Relaxed structures: amorphous SiO2/HfO2 with an oxide layer of 75% Nb and 25% Ra

Each slab has the added oxide between SiO2 below and HfO2 above. Learned potentials melted, quenched and relaxed it. DFT then relaxed only its middle, for up to 12 steps.

A slab (Hf24Nb6O113Ra2Si24), relaxed in r2SCAN:
169
Lattice="10.5 0 0 0 10.5 0 0 0 30" pbc="T T F"
O 3.56 4.599 5.281
O 1.228 3.155 5.484
O 6.222 5.467 5.536
O 5.62 2.829 5.608
O 1.014 5.761 5.634
O 0.452 0.403 5.879
Si 5.069 4.354 5.928
Si 2.032 4.522 5.933
O 8.871 6.285 5.949
O 6.392 0.08 5.992
O 6.923 8.059 6.057
O 0.21 8.219 6.139
Si 7.275 6.494 6.29
Si 0.953 1.858 6.445
Si 10.4 6.647 6.436
Si 6.131 1.59 6.56
Si 10.399 9.663 6.812
Si 7.186 9.444 6.871
O 8.786 9.761 6.982
O 2.431 1.623 7.055
O 7.603 1.926 7.119
O 10.278 2.245 7.499
O 4.848 4.446 7.535
O 2.263 4.556 7.545
O 5.017 1.381 7.713
O 8.531 4.134 7.875
O 7.056 6.276 7.882
Si 8.781 2.547 8.007
O 0.083 6.417 8.046
Si 3.51 1.493 8.247
O 0.661 9.747 8.257
O 6.623 9.384 8.407
Si 3.548 4.322 8.504
Si 7.683 5.137 8.813
O 3.064 0.186 9.056
O 3.448 2.837 9.151
O 8.49 2.101 9.506
Si 1.796 9.691 9.482
Si 10.267 6.248 9.621
O 3.693 5.372 9.696
O 6.644 4.468 9.84
O 8.719 5.865 9.818
O 2.758 8.422 9.883
Si 6.828 9.302 10.002
O 0.684 5.064 10.214
O 8.39 8.943 10.431
O 6.678 0.322 10.541
O 0.037 7.531 10.546
O 5.573 8.416 10.509
O 0.669 9.942 10.711
Si 7.736 1.482 10.788
Si 3.984 8.403 11.037
Si 9.906 8.914 11.106
Si 3.802 5.38 11.314
Si 6.559 4.155 11.427
O 0.576 2.848 11.477
O 9.061 0.958 11.585
O 6.894 2.586 11.591
Si 0.995 4.424 11.656
O 3.857 6.919 11.748
O 5.076 4.554 11.871
O 2.565 4.567 11.954
O 3.744 9.545 12.093
Si 10.162 1.875 12.326
O 7.581 4.853 12.495
O 9.738 8.865 12.742
O 0.212 5.022 12.932
O 0.418 0.984 13.487
O 9.209 2.631 13.501
O 1.526 7.171 14.048
Nb 7.743 4.405 14.348
Si 9.349 9.175 14.285
O 8.637 0.144 14.436
Ra 3.056 9.484 14.402
Si 9.661 1.395 14.53
Nb 0.795 5.719 14.67
O 6.95 2.83 14.919
O 6.49 5.625 15.03
O 8.451 8.017 15.007
O 2.261 4.69 15.209
O 9.328 4.807 15.217
O 0.005 9.189 15.472
O 5.174 8.166 15.753
O 10.158 1.943 15.912
O 2.321 1.958 16.16
O 0.329 6.684 16.391
Nb 5.866 6.747 16.487
O 4.593 3.327 16.715
Nb 2.746 3.565 16.702
Nb 9.432 7.857 16.741
O 5.009 0.546 16.847
Hf 6.258 2.227 16.752
O 7.856 6.774 17.109
O 7.982 1.247 17.152
O 4.451 5.803 17.184
Hf 9.376 3.089 17.349
O 7.59 3.969 17.364
O 0.672 4.082 17.476
Ra 1.082 0.099 17.653
O 9.246 9.226 18.094
O 3.274 9.191 18.292
Nb 4.507 0.026 18.581
O 2.847 4.108 18.676
O 9.851 6.781 18.744
O 6.058 6.95 18.747
O 3.159 1.383 18.839
O 9.76 1.67 18.822
O 6.335 9.651 18.795
O 6.166 1.72 18.859
Hf 7.902 5.671 18.89
Hf 7.94 0.389 18.998
Hf 0.99 5.381 19.123
O 2.639 6.611 19.086
O 9.343 4.268 19.337
Hf 4.465 5.504 19.269
O 6.403 4.564 19.623
O 1.004 9.151 20.096
Hf 2.763 8.197 20.33
Hf 2.786 2.663 20.375
Hf 9.817 8.11 20.361
Hf 6.262 8.259 20.367
Hf 9.983 2.712 20.526
Hf 6.024 2.817 20.52
O 1.109 3.981 20.532
O 4.49 9.316 20.475
O 8.147 9.353 20.51
O 4.305 3.999 20.677
O 7.971 6.731 20.716
O 7.987 1.744 20.773
O 1.05 1.5 20.905
O 0.836 6.683 20.903
O 4.551 6.797 20.865
O 4.515 1.508 20.953
O 2.741 2.667 22.535
O 6.244 2.671 22.532
O 9.736 2.673 22.536
O 2.757 7.916 22.528
O 6.251 7.92 22.528
O 9.743 7.921 22.535
O 2.746 0.141 22.724
O 6.25 0.144 22.723
O 9.748 0.143 22.726
O 2.75 5.389 22.728
O 6.25 5.391 22.73
O 9.75 5.395 22.738
Hf 0.997 1.257 23.017
Hf 4.498 1.258 23.013
Hf 7.998 1.262 23.015
Hf 1.002 6.504 23.018
Hf 4.502 6.507 23.014
Hf 7.998 6.51 23.02
Hf 2.748 3.921 24.12
Hf 6.247 3.921 24.12
Hf 9.745 3.922 24.125
Hf 2.752 9.169 24.113
Hf 6.251 9.172 24.112
Hf 9.749 9.174 24.118
O 0.992 2.625 24.491
O 4.497 2.627 24.487
O 7.991 2.629 24.493
O 4.496 5.07 24.546
O 7.997 5.072 24.55
O 1.007 7.875 24.485
O 4.505 7.878 24.486
O 7.995 7.88 24.492
O 1 10.316 24.543
O 4.499 10.32 24.538
O 8.001 10.323 24.54
O 1.002 5.067 24.55

A slab (Hf24Nb6O113Ra2Si24), relaxed in r2SCAN:
169
Lattice="10.5 0 0 0 10.5 0 0 0 30" pbc="T T F"
O 8.038 7.598 5.327
O 1.297 8.131 5.413
O 9.515 9.741 5.35
O 1.614 5.299 5.53
O 1.598 0.231 5.577
O 8.597 4.931 5.713
O 2.584 2.646 5.827
O 6.602 9.758 5.806
Si 0.568 9.525 5.91
Si 8.099 9.102 5.957
O 4.185 0.449 6.288
O 0.085 3.268 6.325
Si 1.607 3.85 6.335
Si 8.619 6.443 6.291
Si 1.216 6.733 6.254
Si 2.69 1.112 6.41
O 10.165 6.702 6.693
Si 9.147 3.828 6.788
Si 5.559 10.349 6.946
O 7.977 2.748 6.954
O 0.426 9.484 7.537
O 2.138 6.81 7.589
O 8.351 9.051 7.569
O 6.371 1.012 7.693
O 7.773 6.522 7.664
O 2.039 4.202 7.853
O 2.243 1.185 7.979
O 9.152 0.88 8.154
Si 7.746 1.691 8.15
O 5.19 9.317 8.178
O 9.245 4.48 8.297
Si 9.56 9.828 8.324
O 4.449 2.944 8.553
Si 2.451 5.575 8.601
Si 8.066 5.465 8.844
O 4.051 5.562 8.847
O 6.657 4.666 8.924
Si 3.329 1.838 9.111
Si 5.064 4.329 9.225
O 7.607 2.281 9.646
Si 4.986 9.716 9.727
O 4.177 0.62 9.756
O 9.579 9.328 9.837
O 1.568 5.603 9.916
O 8.498 6.004 10.3
O 1.67 9.095 10.313
O 2.598 2.588 10.382
O 4.161 8.549 10.473
O 6.37 9.787 10.603
O 4.717 4.09 10.836
Si 0.183 8.815 10.879
Si 8.048 2.367 11.2
O 0.073 7.242 11.161
Si 1.293 6.085 11.439
Si 2.816 8.605 11.356
Si 3.295 3.544 11.496
O 9.189 1.299 11.561
O 8.434 3.871 11.665
Si 8.954 5.406 11.755
O 2.468 7.127 11.931
O 6.697 2.078 12.069
O 2.294 4.653 12.139
O 0.041 5.197 12.247
Si 6.389 9.3 12.164
O 6.136 7.7 12.274
O 0.064 9.604 12.277
O 2.884 9.691 12.543
O 3.869 2.834 12.863
O 7.812 9.538 12.911
O 8.223 6.214 12.958
O 5.358 10.208 12.996
O 5.907 5.146 13.057
Nb 9.273 0.156 13.158
Nb 5.717 3.269 13.167
Si 6.658 6.575 13.311
Si 3.957 9.85 13.739
O 8.757 1.787 14.099
Hf 1.207 4.333 14.067
O 1.355 2.267 14.242
O 4.129 8.427 14.444
O 3.601 0.559 14.743
O 6.021 2.948 14.842
O 6.459 6.981 14.848
O 10.186 10.456 14.827
O 10.006 3.852 14.971
O 1.577 5.992 14.956
Nb 10.212 1.94 15.355
Nb 2.893 1.972 15.837
O 2.494 3.909 15.784
Nb 4.807 7.531 16.036
Ra 7.683 4.71 16.37
O 1.423 1.275 16.577
O 2.997 7.28 16.64
Nb 1.953 5.673 16.899
O 0.103 5.573 17.049
O 5.327 8.996 16.972
O 9.462 1.96 17.082
O 5.312 6.019 17.052
O 4.115 2.042 17.223
Ra 10.474 9.086 17.485
O 3.141 4.937 18.329
O 1.296 6.98 18.661
O 8.969 7.217 18.67
O 6.397 0.516 18.815
O 8.771 4.092 18.77
O 0.875 3.919 18.893
O 5.928 3.912 18.901
O 0.697 0.638 18.979
Hf 10.157 2.364 19.008
O 6.342 7.44 18.991
Hf 5.243 9.216 19.009
Hf 4.997 2.033 19.077
Hf 4.921 5.857 19.148
Hf 10.106 5.697 19.157
O 3.872 7.788 19.344
O 3.814 0.115 19.403
O 3.401 2.45 20.186
O 8.711 9.35 20.231
O 8.684 2.087 20.324
Hf 7.789 7.501 20.345
Hf 2.092 0.605 20.369
Hf 7.456 4.004 20.378
Hf 2.276 4.089 20.355
Hf 2.249 7.357 20.395
Hf 7.572 0.408 20.495
O 3.517 5.657 20.699
O 8.724 5.688 20.727
O 6.199 5.653 20.824
O 1.43 9.201 20.8
O 6.17 2.209 20.871
O 0.937 2.319 20.892
O 0.909 5.733 20.867
O 6.161 9.283 20.872
O 2.127 0.482 22.521
O 7.378 0.482 22.525
O 2.125 3.982 22.523
O 7.377 3.982 22.527
O 2.127 7.482 22.52
O 7.379 7.481 22.525
O 4.849 0.482 22.718
O 10.099 0.482 22.713
O 4.847 3.98 22.717
O 10.097 3.983 22.718
O 4.851 7.481 22.716
O 10.098 7.482 22.717
Hf 0.713 2.233 23.004
Hf 5.965 2.232 23.01
Hf 0.713 5.733 23.004
Hf 5.964 5.73 23.008
Hf 0.715 9.232 23.002
Hf 5.965 9.231 23.007
Hf 3.377 0.48 24.107
Hf 8.63 0.48 24.108
Hf 3.376 3.979 24.108
Hf 8.627 3.981 24.111
Hf 3.378 7.48 24.104
Hf 8.628 7.481 24.11
O 2.082 2.233 24.479
O 4.524 2.231 24.534
O 7.334 2.234 24.485
O 9.775 2.23 24.531
O 2.081 5.736 24.478
O 4.522 5.729 24.53
O 7.332 5.733 24.483
O 9.775 5.732 24.532
O 2.083 9.235 24.477
O 4.524 9.23 24.53
O 7.333 9.234 24.482
O 9.776 9.232 24.53

A slab (Hf24Nb6O113Ra2Si24), relaxed in r2SCAN:
169
Lattice="10.5 0 0 0 10.5 0 0 0 30" pbc="T T F"
O 3.55 8.438 5.323
O 6.117 7.909 5.385
O 0.806 8.001 5.518
O 8.722 7.001 5.556
O 2.307 5.9 5.764
Si 2.321 7.546 5.945
O 5.354 0.035 5.982
O 6.654 5.325 6.026
Si 4.986 8.916 6.01
Si 7.18 6.887 6.115
O 6.625 2.439 6.387
Si 10.06 7.42 6.422
Si 6.469 0.862 6.907
O 7.717 10.283 6.851
O 0.992 3.598 6.958
Si 6.401 3.985 6.968
Si 1.484 5.181 7.013
O 0.138 6.085 7.183
O 4.889 4.062 7.538
O 9.618 8.591 7.474
O 7.299 7.582 7.601
O 2.421 7.739 7.56
O 4.834 8.659 7.616
Si 8.091 9.01 7.838
O 7.447 4.266 8.167
O 2.571 5.163 8.239
Si 1.266 2.675 8.293
O 0.709 1.144 8.406
Si 3.432 8.661 8.41
O 2.777 10.134 8.403
O 6.251 1.048 8.532
O 2.889 2.609 8.484
Si 3.678 4.028 8.604
Si 1.514 0.089 9.337
O 7.789 9.496 9.328
O 0.551 3.433 9.547
Si 7.513 4.823 9.702
Si 6.758 0.141 9.796
O 3.6 8.026 9.858
O 0.652 9.362 9.919
O 4.124 4.254 10.123
O 6.197 5.733 10.146
O 8.799 5.637 10.182
O 5.41 10.004 10.426
O 7.396 3.475 10.648
O 1.994 0.86 10.68
O 7.545 0.827 11.043
Si 0.728 3.661 11.114
Si 4.984 5.21 11.102
Si 3.292 7.753 11.404
O 0.582 5.204 11.517
O 9.61 7.915 11.484
Si 0.48 8.831 11.478
O 2.204 3.223 11.672
O 1.719 7.726 11.701
O 4.087 6.391 11.766
O 4.154 1.269 11.931
Si 2.61 1.671 11.91
Si 4.803 10.283 11.891
Nb 9.53 6.123 12.035
O 10.197 2.776 12.059
Si 7.129 3.757 12.22
O 5.591 4.308 12.328
O 3.854 9.038 12.29
Si 7.348 0.777 12.642
O 0.515 9.892 12.624
O 8.118 4.936 12.719
O 5.976 10.464 12.972
O 7.295 2.364 13.115
O 2.08 1.453 13.464
O 8.366 10.394 13.532
Nb 0.462 2.478 13.809
O 10.149 6.463 13.789
O 0.699 4.128 14.538
O 7.566 7.855 14.464
Si 7.963 9.387 14.758
O 9.948 1.652 14.974
Ra 1.543 9.536 14.956
O 5.293 6.245 15.33
O 8.504 5.072 15.355
Nb 10.411 5.634 15.648
O 6.774 10.161 15.581
O 1.679 6.628 15.748
Nb 7.05 6.404 15.791
O 9.214 9.478 15.816
Ra 7.67 2.535 16.143
O 3.951 8.54 16.244
O 3.456 4.425 16.383
O 4.766 1.011 16.487
Hf 3.465 6.394 16.56
O 9.223 7.027 16.632
Nb 5.296 9.716 16.727
O 2.074 1.407 17.001
O 6.56 7.907 16.982
Hf 3.666 2.647 17.105
O 6.673 4.937 17.131
Si 9.464 8.545 17.146
O 0.361 4.614 17.17
O 0.527 8.756 17.451
O 8.528 8.972 18.445
O 5.149 3.132 18.488
O 2.752 6.619 18.518
O 5.574 9.706 18.587
O 7.825 3.175 18.729
O 5.261 6.296 18.732
Hf 1.566 1.097 18.922
O 2.672 2.987 18.875
O 2.763 9.823 18.9
Nb 6.506 4.583 19.015
O 7.809 6.226 19.025
Hf 1.073 4.506 19.131
O 0.297 6.414 19.108
Hf 6.564 7.866 19.066
O 0.122 2.555 19.217
Hf 1.265 8.24 19.295
O 0.232 10.275 19.561
Hf 8.954 2.912 20.343
Hf 3.888 6.362 20.304
Hf 4.081 2.824 20.403
Hf 9.246 6.36 20.425
Hf 9.034 9.741 20.385
Hf 4.115 9.918 20.378
O 5.088 1.139 20.486
O 5.124 4.609 20.545
O 5.087 8.1 20.509
O 10.214 4.561 20.613
O 2.498 4.757 20.72
O 10.288 8.136 20.738
O 8.194 1.06 20.769
O 2.541 1.194 20.779
O 7.699 4.55 20.835
O 7.733 8.145 20.806
O 2.577 8.028 20.85
O 3.698 2.868 22.485
O 8.947 2.865 22.484
O 3.699 6.357 22.484
O 8.947 6.362 22.483
O 3.701 9.858 22.479
O 8.954 9.86 22.483
O 1.168 2.861 22.674
O 6.419 2.862 22.678
O 1.169 6.36 22.675
O 6.42 6.36 22.68
O 1.174 9.861 22.682
O 6.424 9.859 22.672
Hf 2.285 1.112 22.964
Hf 7.537 1.112 22.96
Hf 2.288 4.611 22.966
Hf 7.537 4.611 22.966
Hf 2.288 8.109 22.962
Hf 7.54 8.11 22.965
Hf 4.95 2.861 24.07
Hf 10.199 2.861 24.068
Hf 4.951 6.359 24.071
Hf 10.202 6.36 24.069
Hf 4.953 9.858 24.063
Hf 10.201 9.86 24.071
O 3.654 1.113 24.435
O 8.901 1.114 24.436
O 3.655 4.618 24.444
O 8.906 4.618 24.441
O 3.657 8.111 24.434
O 8.908 8.113 24.441
O 0.844 1.112 24.493
O 6.095 1.108 24.485
O 0.849 4.608 24.492
O 6.099 4.607 24.495
O 0.85 8.108 24.491
O 6.1 8.112 24.492

A slab (Hf24Nb6O113Ra2Si24), relaxed in r2SCAN:
169
Lattice="10.5 0 0 0 10.5 0 0 0 30" pbc="T T F"
O 10.174 3.996 5.264
O 0.719 6.55 5.332
O 10.313 9.225 5.425
O 7.575 3.194 5.566
O 2.319 4.42 5.642
O 6.128 1.006 5.742
O 9.475 1.37 5.655
O 4.923 3.544 5.917
Si 0.816 5 5.896
Si 9.132 2.937 5.972
Si 0.765 8.012 6.035
O 2.261 8.677 6.096
Si 6.217 2.586 6.243
O 4.152 6.164 6.185
Si 10.264 0.127 6.309
O 5.412 8.695 6.319
Si 3.755 4.588 6.415
O 3.888 0.28 6.495
O 1.303 0.606 6.525
Si 5.433 10.312 6.636
Si 2.505 10.096 6.898
Si 4.936 7.294 7.061
O 0.504 5.069 7.494
O 6.242 6.45 7.508
O 9.269 3.171 7.577
O 0.287 7.834 7.58
O 9.679 10.195 7.772
O 6.409 2.52 7.868
O 8.171 8.088 7.929
O 3.454 4.271 7.979
O 6.099 10.469 8.119
Si 9.619 8.668 8.33
Si 9.75 4.507 8.362
O 4.032 7.667 8.365
O 8.523 5.543 8.488
Si 7.463 6.754 8.501
O 2.544 9.824 8.49
Si 6.594 1.3 8.929
O 8.131 1.045 9.321
Si 3.381 8.74 9.385
O 1.986 2.769 9.539
Si 3.154 3.899 9.511
O 10.175 3.988 9.826
O 9.642 9.182 9.887
O 6.888 7.173 9.968
O 4.54 3.441 10.189
O 4.774 8.996 10.213
Si 9.178 0.255 10.293
O 5.8 1.32 10.338
O 10.446 1.301 10.383
Si 0.597 2.782 10.411
O 2.694 5.095 10.524
O 2.315 8.251 10.495
Si 5.651 7.752 10.827
O 4.76 6.467 11.216
Si 5.057 2.371 11.297
O 8.433 0.049 11.693
Si 3.498 5.663 11.822
O 1.008 3.223 11.933
O 3.784 1.816 12.141
Si 2.284 8.222 12.123
O 6.104 8.399 12.25
O 6.043 3.073 12.378
O 2.519 6.69 12.595
O 0.885 8.764 12.689
O 3.502 9.152 12.695
O 3.995 4.545 12.931
Nb 2.212 2.377 13.119
O 8.469 7.744 13.104
O 1.314 0.768 13.167
Si 4.998 9.131 13.294
Hf 7.825 9.62 13.308
O 9.392 5.024 13.385
Si 5.474 4.026 13.58
O 5.864 10.45 13.564
O 6.454 5.297 13.756
Si 0.614 9.939 13.771
Nb 8.205 6.112 13.953
O 9.585 10.213 14.13
O 5.04 8.217 14.632
O 2.22 2.995 14.759
O 5.314 3.222 14.994
O 1.382 9.614 15.143
O 7.441 9.269 15.371
O 7.838 2.101 15.473
O 8.568 6.442 15.839
Nb 5.784 9.05 16.222
Nb 6.454 2.42 16.442
O 3.87 9.471 16.559
Ra 9.164 0.189 16.829
Nb 2.086 9.418 16.902
O 6.029 0.496 16.971
O 9.549 3.989 16.959
O 6.809 4.284 17.171
O 1.118 7.876 17.215
O 6.127 7.645 17.289
Nb 8.564 5.376 17.366
O 1.389 0.618 17.456
Ra 1.619 3.78 17.543
O 7.277 2.161 18.376
O 9.892 6.082 18.739
O 2.23 5.963 18.935
O 4.852 2.418 18.96
O 7.468 5.844 19.037
O 2.26 9.247 19.014
O 7.462 9.351 19.001
O 10.385 2.085 19.09
O 4.974 9.325 19.129
O 4.983 5.78 19.186
O 10.182 9.359 19.167
Hf 6.245 0.552 19.272
Hf 6.192 4.083 19.277
Hf 1.04 7.478 19.282
Hf 6.22 7.59 19.407
Hf 0.955 0.43 19.493
O 2.584 3.873 20.377
O 7.763 3.904 20.493
Hf 3.469 5.74 20.525
O 2.581 0.711 20.608
O 7.812 0.738 20.597
Hf 9.134 2.4 20.622
Hf 8.951 5.803 20.619
Hf 3.65 9.271 20.622
Hf 8.789 9.342 20.618
Hf 3.775 2.386 20.692
O 2.473 7.574 20.848
O 7.727 7.57 20.821
O 5.109 0.585 21.041
O 10.268 7.45 21.014
O 5.097 4.022 21.092
O 10.178 4.149 21.115
O 5.001 7.623 21.068
O 10.27 0.532 21.161
O 3.873 2.329 22.74
O 9.124 2.332 22.745
O 3.865 5.815 22.743
O 9.115 5.816 22.745
O 3.872 9.319 22.742
O 9.124 9.319 22.743
O 1.148 2.321 22.935
O 6.399 2.325 22.938
O 1.141 5.818 22.939
O 6.391 5.823 22.944
O 1.148 9.316 22.931
O 6.394 9.32 22.939
Hf 0.034 0.568 23.225
Hf 5.283 0.574 23.227
Hf 0.024 4.068 23.231
Hf 5.278 4.072 23.23
Hf 0.029 7.567 23.227
Hf 5.278 7.571 23.23
Hf 2.615 2.32 24.323
Hf 7.866 2.324 24.327
Hf 2.61 5.816 24.327
Hf 7.861 5.821 24.331
Hf 2.614 9.316 24.323
Hf 7.864 9.321 24.325
O 3.906 0.572 24.691
O 9.157 0.573 24.692
O 3.902 4.07 24.701
O 9.152 4.072 24.706
O 3.902 7.569 24.698
O 9.154 7.569 24.696
O 1.467 0.566 24.75
O 6.718 0.572 24.753
O 1.46 4.067 24.757
O 6.71 4.072 24.759
O 1.463 7.569 24.755
O 6.713 7.575 24.76

A slab (Hf24Nb6O113Ra2Si24), relaxed in r2SCAN:
169
Lattice="10.5 0 0 0 10.5 0 0 0 30" pbc="T T F"
O 3.506 0.895 5.254
O 6.03 0.002 5.382
O 0.724 1.404 5.405
O 8.492 1.073 5.482
O 3.828 8.836 5.693
Si 4.524 10.298 5.918
Si 2.151 1.126 6.137
Si 7.138 0.727 6.327
Si 9.848 1.529 6.262
O 7.426 4.479 6.311
O 1.508 7.546 6.255
O 4.62 3.964 6.367
O 1.972 4.996 6.464
O 9.909 5.659 6.545
O 9.697 3.078 6.668
Si 2.565 8.672 6.738
O 6.497 2.115 6.898
Si 0.924 6.165 6.929
O 1.912 10.171 6.859
O 2.488 2.455 7.033
Si 6.124 3.7 6.97
Si 3.104 3.962 7.034
Si 8.919 4.444 7.016
O 7.571 10.186 7.511
O 4.598 0.019 7.556
O 9.974 0.565 7.575
O 3.237 8.404 8.212
Si 8.942 10.105 8.393
O 6.092 4.233 8.513
O 3.309 4.565 8.499
O 0.801 6.593 8.498
O 8.658 4.427 8.635
O 9.435 8.549 8.628
Si 4.135 9.627 8.84
Si 10.466 7.601 9.458
Si 7.327 4.311 9.567
O 5.423 9.07 9.661
O 3.311 0.049 9.941
O 8.761 0.257 9.856
Si 3.417 4.583 10.082
O 1.035 8.457 10.313
O 4.148 5.974 10.476
O 6.936 3.133 10.64
O 1.913 4.556 10.636
O 7.527 5.568 10.556
O 4.279 3.33 10.692
O 9.598 6.984 10.665
O 9.91 4.528 11.304
Si 5.774 8.997 11.252
Si 8.88 5.775 11.441
Si 8.57 10.468 11.435
Si 3.213 0.002 11.571
Si 5.638 3.379 11.609
O 7.121 9.781 11.626
O 5.9 7.476 11.748
Si 0.904 4.288 11.857
Si 4.877 6.237 11.904
Si 0.7 8.83 11.868
O 9.726 9.478 12.001
O 4.521 9.674 12.052
O 1.817 9.954 12.131
O 8.716 1.376 12.233
O 0.998 2.72 12.247
O 5.587 4.844 12.301
O 3.134 1.378 12.473
O 5.652 2.264 12.788
O 8.616 5.995 13.008
O 3.739 6.628 12.974
O 0.975 7.689 12.968
O 1.389 5.104 13.159
Si 1.845 1.962 13.366
O 9.348 3.592 13.89
Nb 9.218 1.714 14.042
Nb 2.172 6.653 14.066
O 0.63 1.21 14.216
Si 8.441 4.939 14.287
Nb 4.6 1.941 14.352
O 8.264 0.128 14.496
O 2.807 2.68 14.497
O 6.971 4.456 14.527
O 4.249 0.195 14.614
O 6.347 7.947 14.879
O 2.856 8.223 14.992
Hf 4.748 8.874 15.43
O 9.015 5.673 15.633
O 3.619 5.765 15.55
O 9.893 8.498 15.635
Hf 7.945 8.966 15.702
O 5.626 2.226 15.828
O 1.227 6.181 15.773
O 8.494 2.207 15.877
O 6.109 10.113 16.342
Ra 6.226 5.468 16.658
Nb 7.208 1.183 16.831
Hf 10.05 6.953 16.801
Ra 0.679 0.313 16.984
Nb 2.83 6.591 17.009
O 8.489 10.364 17.136
O 4.375 7.922 17.225
O 8.076 7.703 17.357
O 1.483 7.938 17.518
O 2.83 5.346 18.369
O 6.978 1.848 18.54
O 9.657 1.759 18.828
O 10.084 7.065 18.92
O 6.968 4.373 18.98
O 9.742 4.401 18.955
O 2.973 9.889 18.988
O 6.546 9.715 19.088
Hf 4.755 8.665 19.231
O 10.122 9.556 19.192
Nb 8.451 3.124 19.424
Hf 8.243 8.363 19.385
O 6.122 7.161 19.453
Hf 1.343 8.337 19.584
O 3.317 7.418 19.851
O 1.347 1.57 20.326
O 4.767 1.609 20.427
Hf 10.08 0.61 20.538
Hf 6.609 5.568 20.544
Hf 10.058 5.654 20.53
Hf 3.028 0.63 20.624
Hf 6.48 0.613 20.578
Hf 2.862 5.537 20.552
O 8.313 6.852 20.7
O 8.229 1.778 20.875
O 1.185 6.858 20.875
O 1.273 4.402 21.023
O 4.734 4.815 20.969
O 8.27 9.684 21.012
O 8.356 4.339 21.084
O 4.806 9.61 21.052
O 1.326 9.669 21.113
O 3.029 0.345 22.704
O 6.533 0.346 22.706
O 10.034 0.347 22.7
O 3.021 5.597 22.696
O 6.525 5.595 22.692
O 10.036 5.596 22.696
O 3.032 3.069 22.897
O 6.537 3.071 22.894
O 10.035 3.07 22.898
O 3.028 8.32 22.897
O 6.53 8.32 22.888
O 10.029 8.321 22.891
Hf 1.283 4.187 23.184
Hf 4.782 4.186 23.178
Hf 8.286 4.184 23.181
Hf 1.278 9.438 23.185
Hf 4.78 9.437 23.188
Hf 8.281 9.438 23.184
Hf 3.034 1.6 24.287
Hf 6.535 1.603 24.287
Hf 10.035 1.598 24.288
Hf 3.026 6.848 24.282
Hf 6.528 6.85 24.277
Hf 10.029 6.851 24.281
O 4.776 5.557 24.647
O 8.279 5.559 24.648
O 1.281 0.306 24.659
O 4.783 0.307 24.661
O 8.288 0.307 24.657
O 1.285 2.749 24.715
O 4.786 2.749 24.707
O 8.284 2.75 24.714
O 1.279 5.557 24.658
O 1.275 8 24.711
O 4.78 7.997 24.709
O 8.276 7.999 24.708
